Relaxed point defects in CaZn4Al10Te20 (I-4)

Each is one defect in a periodic cell, named by the atoms that it adds and removes. Nearby atoms may have rearranged, and its site needn't be the most stable one. Unless it was free, the lattice is the bulk crystal's, which may come from another functional.

One interstitial Zn atom (Al20Ca2Te40Zn9, charge +2), relaxed in r2SCAN:
71
Lattice="0 0 11.9215 13.7148 0 0 0 13.7148 0" pbc="T T T"
Zn 8.299 2.877 0.038
Zn 2.77 5.466 0.032
Al 6.891 6.851 0.029
Zn 11.011 8.232 0.032
Zn 5.485 10.834 0.036
Ca 0.045 13.708 0.021
Al 4.216 1.43 0.078
Al 9.57 12.274 0.073
Te 6.254 2.124 1.54
Te 10.457 3.336 1.505
Te 3.33 10.359 1.505
Te 7.536 11.57 1.541
Te 0.684 4.853 1.561
Te 4.873 6.131 1.575
Te 8.911 7.562 1.575
Te 13.101 8.845 1.559
Te 2.392 0.672 1.774
Te 11.4 13.032 1.759
Al 9.694 5.423 2.925
Al 4.094 8.274 2.926
Al 1.463 2.795 3.016
Al 12.325 10.91 3.01
Al 6.903 13.707 2.967
Te 7.571 4.497 4.171
Te 6.216 9.203 4.172
Te 9.031 0.629 4.402
Te 13.038 2.019 4.371
Te 3.548 3.559 4.437
Te 11.751 6.199 4.385
Te 2.031 7.506 4.38
Te 10.243 10.143 4.432
Te 0.751 11.688 4.366
Te 4.771 13.072 4.398
Zn 4.032 1.401 5.907
Al 8.332 2.669 5.859
Zn 12.359 4.114 5.922
Ca 6.898 6.849 5.918
Zn 1.427 9.594 5.917
Al 5.457 11.03 5.862
Zn 9.755 12.288 5.911
Al 0.037 13.709 5.91
Al 2.685 5.501 5.998
Al 11.1 8.204 6
Te 6.191 2.08 7.44
Te 7.596 11.62 7.443
Te 2.032 0.714 7.516
Te 10.212 3.527 7.452
Te 0.693 4.716 7.509
Te 13.097 8.981 7.505
Te 3.575 10.167 7.453
Te 11.757 12.977 7.514
Te 4.572 6.163 7.701
Te 9.218 7.536 7.707
Al 11.022 1.44 8.795
Al 2.77 12.254 8.798
Al 0.037 6.849 8.929
Zn 6.894 13.711 8.934
Al 5.441 4.119 9.061
Al 8.348 9.582 9.064
Te 13.064 2.315 10.156
Te 0.723 11.384 10.156
Te 7.616 4.865 10.337
Te 6.172 8.844 10.341
Te 8.981 0.706 10.422
Te 3.358 3.321 10.416
Te 11.622 6.195 10.356
Te 2.167 7.505 10.355
Te 10.433 10.382 10.416
Te 4.806 13.001 10.424
Al 12.398 4.197 11.862
Al 1.389 9.5 11.862

One interstitial Al atom (Al21Ca2Te40Zn8, charge +3), loosely relaxed in r2SCAN:
71
Lattice="0 0 11.9215 13.7148 0 0 0 13.7148 0" pbc="T T T"
Zn 2.736 5.399 0.044
Zn 10.956 8.226 0.034
Al 9.436 12.395 0.192
Te 1.956 0.643 1.42
Te 6.122 2.14 1.519
Te 10.365 3.353 1.53
Te 4.832 6.168 1.549
Te 3.385 10.277 1.488
Te 0.645 4.804 1.577
Te 8.861 7.601 1.565
Te 13.04 8.852 1.607
Te 7.456 11.56 1.639
Te 11.448 13.153 1.727
Al 6.853 0.058 2.901
Al 9.604 5.453 2.922
Al 12.229 10.98 2.9
Al 1.35 2.743 3.042
Al 2.689 12.392 2.962
Al 4.129 8.185 3.072
Te 7.451 4.561 4.134
Te 6.258 9.11 4.25
Te 8.914 0.686 4.395
Te 12.942 2.029 4.416
Te 3.472 3.509 4.391
Te 11.688 6.239 4.358
Te 1.974 7.49 4.384
Te 10.263 10.233 4.463
Te 0.654 11.672 4.512
Te 4.742 13.097 4.495
Al 8.132 2.727 5.861
Zn 12.263 4.183 5.93
Zn 9.539 12.319 5.929
Al 0.012 0.146 6.04
Al 2.615 5.452 5.992
Al 11.091 8.24 5.993
Al 5.535 10.92 5.956
Zn 4.014 1.576 6.087
Ca 6.915 6.768 6.116
Zn 1.493 9.458 6.061
Te 10.066 3.668 7.387
Te 6.18 2.013 7.53
Te 0.611 4.729 7.51
Te 13.077 9.014 7.54
Te 3.589 10.166 7.5
Te 7.488 11.787 7.519
Te 11.623 13.161 7.497
Te 2.023 0.73 7.608
Te 4.446 6.144 7.721
Te 9.264 7.641 7.774
Al 10.883 1.682 8.822
Al 2.882 12.286 8.883
Al 5.378 4.065 9.019
Al 0.007 6.862 8.967
Al 8.29 9.729 8.978
Te 13.03 2.319 10.177
Te 0.872 11.384 10.232
Te 7.536 4.863 10.332
Te 6.162 8.896 10.335
Te 4.94 13.082 10.318
Te 8.905 0.682 10.378
Te 3.295 3.288 10.428
Te 11.599 6.193 10.391
Te 2.142 7.489 10.423
Te 10.324 10.457 10.53
Ca 12.273 13.125 10.704
Zn 5.554 11.013 11.81
Al 4.162 1.311 11.92
Zn 8.268 2.809 11.895
Al 12.33 4.162 11.9
Al 6.867 6.873 11.918
Al 1.276 9.465 11.889

One interstitial Al atom (Al21Ca2Te40Zn8, charge +2, atomic moments summing to 0.5 μB), loosely relaxed in r2SCAN:
71
Lattice="0 0 11.9215 13.7148 0 0 0 13.7148 0" pbc="T T T"
Al 4.129 1.303 0.026
Zn 8.229 2.811 0.004
Zn 2.735 5.378 0.038
Zn 10.966 8.236 0.046
Al 9.422 12.401 0.208
Te 3.399 10.127 1.327
Te 1.928 0.665 1.411
Te 6.106 2.136 1.542
Te 10.354 3.364 1.532
Te 4.854 6.104 1.541
Te 0.644 4.831 1.593
Te 8.86 7.603 1.567
Te 13.046 8.871 1.597
Te 7.428 11.586 1.638
Te 11.44 13.145 1.726
Al 9.6 5.459 2.931
Al 12.212 10.981 2.937
Al 6.895 0.086 2.955
Al 1.357 2.732 3.02
Al 4.122 8.165 2.999
Al 2.764 12.332 2.989
Te 7.451 4.573 4.155
Te 6.212 9.133 4.238
Te 8.999 0.725 4.397
Te 12.938 2.034 4.407
Te 3.466 3.509 4.401
Te 11.689 6.244 4.353
Te 1.984 7.501 4.375
Te 10.205 10.222 4.456
Te 0.552 11.681 4.558
Te 4.886 13.212 4.609
Al 8.137 2.728 5.875
Zn 12.248 4.173 5.915
Al 5.542 10.976 5.947
Zn 9.543 12.334 5.93
Al 13.697 0.134 6.04
Al 2.61 5.46 5.977
Al 11.094 8.254 5.979
Zn 1.481 9.494 6.031
Zn 4.04 1.599 6.125
Ca 6.915 6.818 6.102
Te 10.064 3.681 7.399
Te 0.602 4.701 7.484
Te 13.084 8.993 7.532
Te 3.587 10.188 7.477
Te 7.51 11.771 7.532
Te 11.604 13.186 7.525
Te 2.009 0.732 7.603
Te 6.201 2.038 7.569
Te 4.456 6.143 7.702
Te 9.287 7.626 7.767
Al 10.856 1.693 8.853
Al 13.691 6.817 8.937
Al 2.877 12.292 8.881
Al 5.393 4.087 9.032
Al 8.329 9.717 8.972
Te 13.015 2.32 10.195
Te 0.875 11.377 10.232
Te 7.556 4.869 10.34
Te 6.199 8.875 10.3
Te 4.931 13.079 10.333
Te 8.878 0.697 10.403
Te 3.31 3.28 10.419
Te 11.579 6.19 10.401
Te 2.113 7.421 10.362
Te 10.33 10.467 10.549
Ca 12.281 13.112 10.707
Al 1.287 9.398 11.828
Zn 5.543 10.968 11.78
Al 12.336 4.172 11.916
Al 6.869 6.871 11.917

Te in place of one Ca atom (Al20CaTe41Zn8, charge +2), relaxed in r2SCAN:
70
Lattice="0 0 11.9215 13.7148 0 0 0 13.7148 0" pbc="T T T"
Al 12.363 4.203 0.002
Zn 2.795 5.441 0.023
Zn 10.905 8.27 0.03
Al 1.342 9.502 0.01
Te 6.16 2.126 1.534
Te 10.392 3.333 1.498
Te 3.304 10.372 1.51
Te 7.532 11.591 1.528
Te 0.684 4.83 1.559
Te 4.848 6.14 1.579
Te 8.851 7.564 1.58
Te 13.018 8.879 1.565
Te 2.314 0.598 1.792
Te 11.387 13.105 1.787
Al 6.848 0 2.944
Al 9.658 5.433 2.928
Al 4.046 8.27 2.936
Al 1.376 2.789 3.065
Al 12.328 10.918 3.076
Te 7.555 4.498 4.189
Te 6.149 9.211 4.192
Te 8.988 0.607 4.378
Te 12.966 2.008 4.398
Te 3.5 3.519 4.43
Te 11.722 6.214 4.397
Te 1.978 7.497 4.401
Te 10.205 10.191 4.439
Te 0.74 11.707 4.4
Te 4.718 13.102 4.387
Al 8.238 2.649 5.9
Zn 12.269 4.113 5.928
Zn 1.433 9.597 5.934
Al 5.467 11.059 5.906
Zn 4.118 1.438 5.987
Al 2.648 5.467 6.002
Ca 6.859 6.856 5.953
Al 11.057 8.239 6.004
Zn 9.594 12.277 5.986
Al 13.706 13.713 5.959
Te 2.004 0.743 7.51
Te 6.221 1.972 7.514
Te 10.181 3.503 7.472
Te 0.606 4.719 7.523
Te 13.094 8.991 7.525
Te 3.523 10.205 7.48
Te 7.491 11.73 7.513
Te 11.701 12.966 7.521
Te 4.503 6.145 7.71
Te 9.209 7.558 7.72
Al 10.913 1.384 8.84
Al 2.796 12.332 8.837
Al 5.435 4.043 8.973
Al -0.001 6.858 8.96
Al 8.273 9.661 8.976
Te 13.093 2.332 10.112
Te 0.613 11.39 10.133
Te 7.56 4.855 10.326
Te 6.145 8.858 10.332
Te 8.872 0.697 10.352
Te 3.335 3.306 10.403
Te 11.594 6.184 10.385
Te 2.125 7.538 10.377
Te 10.37 10.403 10.407
Te 4.832 13.022 10.351
Al 4.195 1.339 11.907
Zn 8.249 2.806 11.888
Al 6.851 6.854 11.916
Zn 5.436 10.906 11.887
Al 9.502 12.373 11.903
Te 13.705 13.704 11.915

Te in place of one Ca atom (Al20CaTe41Zn8, charge -2), relaxed in r2SCAN:
70
Lattice="0 0 11.9215 13.7148 0 0 0 13.7148 0" pbc="T T T"
Zn 10.976 8.297 0.027
Al 3.84 1.234 0.143
Al 9.565 12.375 0.066
Te 0.964 1.067 0.343
Te 6.134 2.052 1.442
Te 10.412 3.341 1.451
Te 4.831 6.117 1.545
Te 3.293 10.294 1.476
Te 7.496 11.579 1.509
Te 0.644 4.907 1.59
Te 8.868 7.558 1.562
Te 13.047 8.857 1.583
Te 11.519 13.055 1.571
Te 2.792 0.246 2.384
Al 1.353 2.536 2.691
Al 6.91 0.018 2.922
Al 9.638 5.397 2.885
Al 4.059 8.248 2.911
Al 12.233 10.992 2.929
Te 7.517 4.467 4.119
Te 6.158 9.15 4.221
Te 12.995 1.962 4.316
Te 9.039 0.641 4.368
Te 3.37 3.514 4.376
Te 11.678 6.178 4.376
Te 1.996 7.523 4.387
Te 10.198 10.178 4.427
Te 0.638 11.654 4.406
Te 4.969 13.087 4.618
Al 8.203 2.632 5.867
Zn 12.314 4.04 5.869
Al 2.654 5.473 5.946
Ca 6.865 6.771 5.938
Zn 1.403 9.607 5.942
Al 13.693 13.711 5.929
Zn 4.043 1.512 5.994
Al 11.05 8.22 5.967
Al 5.523 10.954 6.013
Zn 9.617 12.288 5.971
Te 10.168 3.468 7.4
Te 1.985 0.672 7.512
Te 6.179 2.054 7.512
Te 0.631 4.756 7.462
Te 13.042 8.99 7.498
Te 3.496 10.201 7.497
Te 11.686 13.001 7.521
Te 7.537 11.669 7.568
Te 4.498 6.179 7.692
Te 9.19 7.531 7.689
Al 10.897 1.41 8.905
Al 13.7 6.866 8.925
Al 5.444 4.11 9.013
Al 8.312 9.615 9.023
Al 2.643 12.243 8.969
Te 12.995 2.404 10.073
Te 8.83 0.645 10.343
Te 7.602 4.867 10.34
Te 0.548 11.497 10.27
Te 3.389 3.329 10.429
Te 11.579 6.241 10.369
Te 2.091 7.528 10.375
Te 6.147 8.868 10.353
Te 10.371 10.398 10.424
Te 4.726 13.066 10.382
Al 12.388 4.223 11.848
Al 1.275 9.585 11.819
Zn 8.233 2.737 11.899
Zn 2.703 5.431 11.914
Al 6.852 6.852 11.919
Zn 5.391 10.978 11.887

Te in place of one Ca atom (Al20CaTe41Zn8, charge -1, atomic moments summing to 0.6 μB), relaxed in r2SCAN:
70
Lattice="0 0 11.9215 13.7148 0 0 0 13.7148 0" pbc="T T T"
Al 4.044 1.288 0.045
Al 6.857 6.846 0.005
Zn 10.968 8.293 0.033
Al 9.574 12.357 0.096
Te 6.182 2.073 1.468
Te 10.428 3.302 1.488
Te 0.688 4.715 1.527
Te 3.299 10.357 1.491
Te 7.496 11.571 1.529
Te 4.831 6.141 1.568
Te 8.872 7.548 1.572
Te 13.042 8.839 1.607
Te 11.516 13.042 1.616
Te 2.556 0.508 2.087
Al 9.661 5.394 2.895
Al 4.058 8.29 2.918
Al 6.858 13.705 2.945
Al 12.241 10.981 2.962
Al 1.454 2.702 3.071
Te 7.527 4.483 4.12
Te 6.142 9.186 4.238
Te 8.995 0.621 4.367
Te 12.988 1.99 4.387
Te 11.701 6.172 4.398
Te 1.996 7.523 4.376
Te 10.198 10.15 4.43
Te 0.669 11.677 4.399
Te 3.516 3.547 4.491
Te 4.804 13.068 4.513
Al 8.177 2.624 5.854
Zn 12.283 4.066 5.937
Ca 6.89 6.805 5.932
Zn 1.41 9.615 5.936
Zn 9.6 12.262 5.942
Zn 4.071 1.43 6.044
Al 2.679 5.537 5.994
Al 11.058 8.219 5.994
Al 5.485 11.016 5.999
Al 13.686 13.691 5.961
Te 10.116 3.463 7.407
Te 1.969 0.697 7.541
Te 6.198 2.006 7.534
Te 0.652 4.786 7.47
Te 13.059 9.003 7.52
Te 3.483 10.216 7.509
Te 7.531 11.679 7.548
Te 11.66 12.967 7.512
Te 4.535 6.195 7.726
Te 9.205 7.524 7.719
Al 10.816 1.364 8.851
Al 5.459 4.086 9.002
Al 13.709 6.878 8.95
Al 8.296 9.619 9.016
Al 2.662 12.275 8.97
Te 12.927 2.47 9.893
Te 0.55 11.495 10.298
Te 4.786 13.036 10.345
Te 8.814 0.615 10.369
Te 3.371 3.333 10.403
Te 7.598 4.845 10.36
Te 11.598 6.22 10.399
Te 2.102 7.543 10.397
Te 6.143 8.859 10.359
Te 10.357 10.392 10.429
Te 0.821 0.815 11.723
Al 12.356 4.143 11.831
Zn 8.287 2.73 11.898
Zn 2.757 5.44 11.918
Al 1.286 9.567 11.887
Zn 5.423 10.962 11.894

Te in place of one Zn atom (Al20Ca2Te41Zn7, charge +2), relaxed in r2SCAN:
70
Lattice="0 0 11.9215 13.7148 0 0 0 13.7148 0" pbc="T T T"
Ca 13.699 0.05 0.023
Zn 2.72 5.458 0.032
Al 6.896 6.745 0.049
Zn 10.936 8.223 0.023
Al 4.159 1.463 0.08
Te 6.236 2.129 1.514
Te 10.417 3.334 1.506
Te 0.653 4.854 1.576
Te 4.816 6.166 1.566
Te 8.86 7.554 1.589
Te 13.005 8.84 1.587
Te 3.051 10.368 1.722
Te 7.723 11.649 1.676
Te 2.354 0.674 1.776
Te 11.361 13.054 1.798
Al 9.642 5.398 2.943
Al 1.437 2.799 3.039
Al 4.051 8.235 3.013
Al 12.266 10.917 3.038
Al 6.85 0.095 3.062
Te 7.522 4.49 4.19
Te 6.172 9.214 4.172
Te 13.006 2.021 4.379
Te 11.72 6.185 4.369
Te 1.97 7.497 4.424
Te 0.696 11.685 4.388
Te 4.733 13.071 4.43
Te 9.002 0.666 4.453
Te 3.522 3.555 4.456
Te 10.192 10.166 4.465
Al 13.697 0.011 5.941
Al 8.211 2.674 5.947
Zn 12.287 4.104 5.934
Ca 6.876 6.851 5.93
Al 5.508 11.053 5.924
Zn 4.072 1.44 5.977
Al 2.65 5.486 6.02
Al 11.074 8.189 5.976
Zn 1.405 9.604 5.953
Zn 9.632 12.29 5.991
Te 1.991 0.73 7.512
Te 6.163 2.012 7.535
Te 10.169 3.522 7.468
Te 0.638 4.735 7.514
Te 13.055 8.99 7.503
Te 3.551 10.196 7.464
Te 7.523 11.707 7.532
Te 11.707 12.99 7.528
Te 4.532 6.182 7.717
Te 9.233 7.491 7.706
Al 2.736 12.285 8.813
Al 10.95 1.437 8.859
Al 13.713 6.867 8.936
Al 8.386 9.638 8.9
Al 5.417 4.079 9.003
Te 13.04 2.348 10.142
Te 6.226 8.635 10.171
Te 0.688 11.415 10.183
Te 4.853 13.289 10.175
Te 8.866 0.664 10.313
Te 7.59 4.811 10.333
Te 3.315 3.354 10.409
Te 11.6 6.196 10.377
Te 2.13 7.532 10.38
Te 10.386 10.373 10.428
Zn 8.333 2.747 11.889
Al 12.366 4.19 11.88
Al 1.247 9.491 11.862
Te 5.421 10.933 11.901
Al 9.627 12.412 11.878

Te in place of one Zn atom (Al20Ca2Te41Zn7, charge +1, atomic moments summing to 0.6 μB), relaxed in r2SCAN:
70
Lattice="0 0 11.9215 13.7148 0 0 0 13.7148 0" pbc="T T T"
Al 4.169 1.41 0.036
Zn 2.723 5.476 0.021
Zn 10.902 8.234 0.025
Te 5.578 10.496 0.284
Te 6.218 2.14 1.514
Te 10.401 3.336 1.502
Te 4.802 6.216 1.548
Te 0.65 4.866 1.567
Te 8.823 7.548 1.571
Te 12.977 8.84 1.573
Te 2.966 10.408 1.697
Te 7.833 11.7 1.737
Te 2.368 0.7 1.793
Te 11.451 13.073 1.763
Al 9.63 5.406 2.932
Al 6.874 0.109 3.044
Al 1.435 2.814 3.036
Al 3.977 8.295 2.973
Al 12.279 10.93 3.034
Te 6.119 9.251 4.14
Te 7.517 4.523 4.204
Te 13.008 2.03 4.381
Te 11.721 6.181 4.35
Te 1.957 7.502 4.446
Te 0.69 11.692 4.421
Te 4.744 13.094 4.416
Te 9.014 0.694 4.457
Te 3.514 3.569 4.46
Te 10.208 10.168 4.464
Al 8.205 2.693 5.95
Zn 12.283 4.107 5.928
Ca 6.843 6.911 5.903
Al 5.498 11.077 5.917
Al 13.699 0.022 5.954
Zn 4.072 1.445 5.978
Al 2.645 5.491 6.026
Al 11.091 8.189 5.959
Zn 1.418 9.611 5.98
Zn 9.62 12.298 5.983
Te 1.995 0.733 7.515
Te 6.176 1.991 7.529
Te 10.171 3.532 7.47
Te 0.628 4.735 7.514
Te 13.048 8.985 7.508
Te 3.557 10.226 7.471
Te 7.524 11.703 7.525
Te 11.695 13.009 7.524
Te 4.537 6.165 7.71
Te 9.234 7.487 7.666
Al 10.94 1.446 8.867
Al 13.702 6.865 8.937
Al 8.388 9.627 8.883
Al 2.777 12.317 8.872
Al 5.419 4.055 8.993
Te 6.228 8.599 10.091
Te 0.659 11.403 10.129
Te 13.031 2.355 10.152
Te 8.866 0.655 10.312
Te 7.588 4.771 10.331
Te 4.851 13.19 10.271
Te 3.324 3.365 10.422
Te 11.587 6.202 10.382
Te 2.115 7.542 10.367
Te 10.379 10.376 10.419
Al 1.214 9.508 11.843
Ca 0.068 0.043 11.907
Zn 8.305 2.718 11.894
Al 12.356 4.195 11.886
Al 6.879 6.742 11.908
Al 9.656 12.427 11.894

Te in place of one Al atom (Al19Ca2Te41Zn8, charge +2, atomic moments summing to 0.6 μB), relaxed in r2SCAN:
70
Lattice="0 0 11.9215 13.7148 0 0 0 13.7148 0" pbc="T T T"
Zn 8.281 2.777 0.034
Zn 5.437 10.956 0.038
Al 4.233 1.338 0.062
Al 9.487 12.388 0.059
Te 10.459 3.391 1.53
Te 0.684 4.91 1.53
Te 4.844 6.114 1.547
Te 8.883 7.594 1.539
Te 13.035 8.811 1.537
Te 3.259 10.33 1.54
Te 6.214 2.135 1.583
Te 7.508 11.583 1.582
Te 2.348 0.688 1.763
Te 11.379 13.036 1.753
Al 9.651 5.474 2.936
Al 4.077 8.239 2.936
Al 12.248 10.885 2.95
Al 6.863 0.002 3.005
Al 1.469 2.841 2.952
Te 12.863 2.194 4.156
Te 7.547 4.525 4.179
Te 6.176 9.194 4.177
Te 0.856 11.541 4.164
Te 8.999 0.649 4.431
Te 11.719 6.255 4.378
Te 2.006 7.47 4.379
Te 4.729 13.071 4.434
Te 3.494 3.53 4.474
Te 10.228 10.2 4.475
Al 8.224 2.676 5.903
Zn 12.282 4.188 5.934
Zn 1.437 9.527 5.937
Al 5.49 11.037 5.906
Zn 4.186 1.437 5.985
Al 2.676 5.494 6.019
Ca 6.862 6.859 5.959
Al 11.038 8.228 6.016
Zn 9.526 12.284 5.99
Te 13.706 13.706 5.96
Te 10.19 3.489 7.445
Te 3.527 10.214 7.45
Te 6.248 2.005 7.542
Te 0.648 4.723 7.491
Te 13.069 8.995 7.488
Te 7.462 11.719 7.545
Te 4.527 6.173 7.74
Te 9.192 7.548 7.744
Te 2.18 0.843 7.755
Te 11.529 12.856 7.771
Al 0.001 6.859 8.918
Al 10.879 1.469 8.972
Al 5.476 4.075 8.987
Al 8.243 9.651 8.987
Al 2.837 12.24 8.969
Te 13.031 2.35 10.16
Te 0.686 11.366 10.164
Te 11.582 6.216 10.339
Te 2.134 7.504 10.341
Te 8.811 0.688 10.392
Te 3.389 3.261 10.387
Te 7.602 4.845 10.368
Te 6.122 8.887 10.384
Te 10.333 10.463 10.388
Te 4.899 13.038 10.392
Ca 0.011 0.006 11.915
Al 12.385 4.236 11.862
Zn 2.77 5.432 11.884
Al 6.858 6.859 11.919
Zn 10.953 8.279 11.889
Al 1.335 9.481 11.867

Ca in place of one Te atom (Al20Ca3Te39Zn8, charge +2), loosely relaxed in r2SCAN:
70
Lattice="0 0 11.9215 13.7148 0 0 0 13.7148 0" pbc="T T T"
Al 3.92 1.717 0.433
Ca 12.826 1.615 1.318
Te 10.378 3.515 1.306
Te 3.406 9.935 1.347
Te 0.696 4.716 1.498
Te 4.866 6.043 1.522
Te 8.851 7.593 1.528
Te 13.016 8.709 1.531
Te 7.535 11.565 1.533
Te 6.242 2.178 1.586
Ca 2.478 12.724 1.667
Te 11.412 12.799 1.657
Al 2.026 2.623 2.651
Al 6.891 0.006 2.921
Al 9.695 5.503 2.931
Al 4.134 8.076 3.041
Al 12.269 10.767 2.996
Te 7.642 4.534 4.202
Te 13.512 2.028 4.29
Te 6.134 9.214 4.259
Te 0.746 11.632 4.273
Te 4.683 13.116 4.301
Te 9.003 0.64 4.362
Te 3.731 3.57 4.425
Te 11.792 6.218 4.356
Te 1.995 7.474 4.42
Te 10.194 10.125 4.448
Al 8.238 2.626 5.907
Zn 12.345 4.126 5.874
Al 5.381 11.083 5.942
Zn 9.607 12.285 5.934
Al 0.086 13.657 5.906
Zn 4.113 1.442 5.997
Al 2.654 5.43 5.978
Ca 6.835 6.822 5.974
Al 11.076 8.214 6.001
Zn 1.496 9.587 5.972
Te 10.272 3.424 7.387
Te 11.759 12.965 7.433
Te 2.016 0.736 7.527
Te 6.217 1.955 7.54
Te 0.653 4.67 7.49
Te 13.091 9.063 7.484
Te 7.461 11.754 7.475
Te 3.465 10.34 7.61
Te 4.474 6.131 7.72
Te 9.193 7.534 7.678
Al 0.006 6.879 8.807
Al 11.021 1.368 8.873
Al 8.262 9.658 8.903
Al 5.409 4.031 8.985
Al 2.649 12.414 9.125
Te 13.115 2.198 10.232
Te 11.573 6.29 10.224
Te 8.883 0.649 10.286
Te 7.555 4.859 10.276
Te 2.068 7.613 10.261
Te 6.134 8.888 10.284
Te 10.351 10.419 10.313
Te 3.282 3.385 10.433
Te 0.67 11.906 10.825
Te 4.588 13.237 10.795
Al 12.391 4.31 11.62
Zn 8.205 2.746 11.76
Al 1.194 9.536 11.811
Zn 2.725 5.574 11.861
Al 6.847 6.864 11.877
Zn 10.898 8.321 11.872
Zn 5.521 10.944 11.879
Al 9.499 12.337 11.872

Ca in place of one Te atom (Al20Ca3Te39Zn8, charge +4), loosely relaxed in r2SCAN:
70
Lattice="0 0 11.9215 13.7148 0 0 0 13.7148 0" pbc="T T T"
Zn 2.878 5.49 0.028
Al 1.354 9.402 0.027
Zn 5.62 10.829 0.002
Zn 10.97 8.204 0.055
Al 9.463 12.408 0.213
Te 0.678 4.883 1.458
Te 3.512 9.978 1.483
Te 6.21 2.188 1.559
Te 10.415 3.357 1.574
Te 4.939 6.031 1.583
Te 8.87 7.597 1.584
Te 13.048 8.848 1.613
Te 11.563 13.123 1.641
Te 7.508 11.57 1.688
Ca 2.368 12.682 2.048
Al 9.637 5.469 2.948
Al 6.86 0.043 2.975
Al 12.219 10.972 2.955
Al 4.207 8.051 3.126
Al 1.12 3.39 3.473
Te 7.499 4.535 4.167
Te 6.238 9.141 4.326
Te 8.986 0.676 4.375
Te 12.883 2.05 4.43
Te 11.711 6.275 4.407
Te 1.993 7.485 4.425
Te 10.203 10.194 4.437
Te 0.633 11.714 4.445
Te 4.656 13.144 4.357
Te 3.484 3.561 4.456
Al 8.194 2.687 5.871
Al 5.436 11.042 5.917
Zn 9.511 12.281 5.891
Al 0.032 0.088 6.01
Zn 4.045 1.463 6.041
Zn 12.216 4.236 6.006
Al 11.12 8.312 6.032
Zn 1.451 9.545 6
Al 2.644 5.526 6.086
Ca 6.999 6.796 6.094
Te 11.604 13.179 7.434
Te 6.185 2.024 7.497
Te 10.062 3.67 7.451
Te 0.622 4.712 7.549
Te 3.51 10.239 7.524
Te 7.465 11.795 7.483
Te 2.011 0.764 7.608
Te 13.12 9.073 7.597
Te 4.525 6.237 7.734
Te 9.311 7.643 7.79
Al 10.918 1.667 8.844
Al 5.446 4.119 8.936
Al 8.265 9.723 8.933
Al 2.895 12.367 8.92
Al 13.691 6.855 8.955
Te 13.053 2.192 10.259
Te 7.591 4.843 10.315
Te 2.131 7.522 10.338
Te 6.177 8.839 10.307
Te 5.091 12.939 10.322
Te 8.921 0.674 10.375
Te 3.352 3.298 10.378
Te 11.585 6.17 10.387
Ca 12.209 12.894 10.509
Te 10.257 10.42 10.55
Te 1.246 11.862 10.95
Al 4.868 1.51 11.427
Zn 8.384 2.821 11.888
Al 12.317 4.123 11.867
Al 6.911 6.843 11.912

Ca in place of one Te atom (Al20Ca3Te39Zn8, charge -2), relaxed in r2SCAN:
70
Lattice="0 0 11.9215 13.7148 0 0 0 13.7148 0" pbc="T T T"
Zn 2.756 5.494 0.032
Al 8.036 13.109 0.35
Ca 13.426 13.6 0.277
Zn 5.831 11.614 0.543
Te 6.393 1.673 1.347
Te 3.297 10.403 1.432
Te 10.419 3.273 1.45
Te 8.95 7.368 1.496
Te 0.667 4.873 1.579
Te 4.836 6.166 1.611
Te 13.077 8.794 1.573
Te 2.324 0.703 1.672
Ca 8.532 10.561 1.661
Te 11.05 12.721 1.808
Al 4.052 8.384 2.849
Al 6.994 13.028 2.859
Al 1.454 2.777 2.991
Al 9.672 5.287 2.967
Al 12.352 10.917 3.029
Te 6.19 9.351 4.086
Te 7.55 4.396 4.179
Te 13.004 1.988 4.298
Te 3.516 3.544 4.435
Te 11.723 6.185 4.363
Te 2.055 7.566 4.399
Te 0.775 11.687 4.396
Te 8.94 0.622 4.509
Te 4.741 13.103 4.475
Te 10.295 10.16 4.551
Ca 6.888 6.906 5.729
Zn 12.35 4.071 5.871
Al 13.701 13.702 5.914
Zn 4.102 1.429 5.995
Al 8.271 2.605 5.998
Al 2.723 5.535 5.97
Al 11.005 8.122 6.047
Zn 1.437 9.633 5.982
Al 5.475 11.134 5.972
Zn 9.606 12.352 6.059
Te 10.284 3.572 7.443
Te 1.959 0.737 7.491
Te 6.165 2.058 7.546
Te 0.708 4.731 7.459
Te 13.037 8.946 7.505
Te 3.529 10.209 7.525
Te 11.748 13.005 7.549
Te 4.612 6.255 7.64
Te 7.539 11.606 7.583
Te 9.111 7.445 7.706
Al 11.047 1.49 8.854
Al 0.032 6.833 8.922
Al 2.676 12.319 8.899
Al 5.433 4.134 8.96
Al 8.295 9.546 9.117
Te 8.871 0.885 10.088
Te 0.576 11.429 10.215
Te 13.139 2.246 10.257
Te 7.535 4.928 10.334
Te 4.741 13.073 10.273
Te 3.366 3.409 10.411
Te 11.637 6.165 10.352
Te 2.133 7.536 10.354
Te 6.172 9.031 10.606
Te 10.174 10.457 10.635
Zn 8.318 2.824 11.744
Zn 11.051 8.325 11.818
Al 4.188 1.358 11.852
Al 12.403 4.162 11.875
Al 6.796 6.896 11.906
Al 1.337 9.546 11.881
